Relaxed structures from a DFT study of the aqueous cleavage of the Si-O bond of Si(OH)2F-OSi(OH)3 (a cluster model of SiO2) by OH⁻; 6 further explicit waters

They can include metastable forms and fragments. Learned potentials proposed many of the starting structures.

The reactants' complex (1 F, 18 H, 13 O and 2 Si atoms, charge -1, singlet), relaxed in B3LYP-D4 in a continuum of water:
34
pbc="F F F"
O -1.861 2.347 1.44
Si -1.238 1.577 0.148
O -1.844 2.311 -1.174
O 0.399 1.711 0.067
O -1.653 0 0.219
Si -1.372 -1.479 -0.438
O -0.384 -2.311 0.585
O -0.929 -1.44 -1.948
F -2.794 -2.239 -0.222
O 1.975 0.244 1.658
O 1.671 -1.098 -2.453
O 1.777 1.69 -2.305
O -1.847 0.9 3.694
O -1.477 0.738 -3.317
O -0.039 -1.037 3.095
O 2.244 -1.889 0.018
H -1.881 1.841 2.299
H 2.805 0.642 1.961
H 0.975 1.198 0.696
H 0.588 -2.261 0.397
H -1.298 -0.13 -2.834
H 2.225 -0.526 1.086
H 1.776 -0.119 -2.458
H 0.691 -1.239 -2.31
H 2.653 2.061 -2.126
H 1.29 1.761 -1.449
H -1.223 0.152 3.491
H -2.706 0.478 3.847
H -1.737 1.806 -2.028
H -2.294 0.59 -3.815
H -0.302 -1.561 2.308
H 0.728 -0.524 2.757
H 2.16 -1.614 -0.943
H 2.921 -2.58 0.056

The products' complex (1 F, 18 H, 13 O and 2 Si atoms, charge -1, singlet), relaxed in B3LYP-D4 in a continuum of water:
34
pbc="F F F"
O 0.152 -2.707 -1.253
Si -0.601 -1.315 -1.627
O -0.875 -1.399 -3.239
O -2.026 -1.157 -0.824
O 0.335 -0.008 -1.304
Si -1.369 2.106 0.744
O -0.12 1.144 0.95
O -2.699 1.307 0.206
F -1.848 2.796 2.132
O 0.131 2.485 -2.508
O 2.432 1.732 1.382
O -0.038 -1.065 2.357
O 1.814 -2.438 0.823
O 3.04 -0.268 -0.45
O -2.226 -2.407 1.495
O -1.058 3.411 -0.202
H 1.014 2.848 -2.678
H -1.41 -0.708 -3.657
H -2.144 -1.692 0.016
H 0.198 0.426 -0.386
H -2.528 0.417 -0.187
H 0.287 1.556 -2.222
H 2.619 2.622 1.051
H 1.452 1.598 1.237
H -0.094 -0.183 1.872
H 0.783 -2.681 -0.477
H 0.101 -0.854 3.291
H 1.215 -1.981 1.461
H 2.206 -0.2 -0.958
H 2.951 0.461 0.21
H -2.009 -3.351 1.443
H -1.434 -1.979 1.913
H -0.618 3.194 -1.061
H 2.367 -1.711 0.451

An intermediate (1 F, 18 H, 13 O and 2 Si atoms, charge -1, singlet), relaxed in B3LYP-D4 in a continuum of water:
34
pbc="F F F"
O 1.419 0.771 2.02
Si 1.343 -0.639 1.182
O 2.829 -0.873 0.535
O 1.026 -1.795 2.319
O 0.223 -0.575 0.04
Si -0.87 -1.404 -0.977
O 0.335 -2.466 -1.506
O -1.869 -1.784 0.33
F -2.009 -2.208 -2.047
O -1.745 2.229 -0.217
O 2.626 -1.03 -2.163
O -2.517 0.504 1.809
O -1.133 0.034 -1.848
O 1.215 1.401 -2.281
O 0.977 2.857 0.133
O -0.663 1.149 3.658
H 0.679 0.933 2.669
H 2.862 -0.923 -0.457
H 0.784 -2.678 2.003
H 0.02 -3.11 -2.156
H -2.664 -2.274 0.076
H -1.58 1.489 -0.843
H 1.842 -1.616 -2.055
H 2.232 -0.143 -2.321
H -2.295 -0.347 1.366
H -2.287 1.184 1.129
H -0.838 2.553 -0.012
H -1.744 -0.068 -2.593
H 1.173 1.911 -3.104
H 0.335 0.958 -2.198
H 1.196 2.186 0.815
H 1.165 2.41 -0.722
H -0.674 0.501 4.379
H -1.39 0.866 3.038
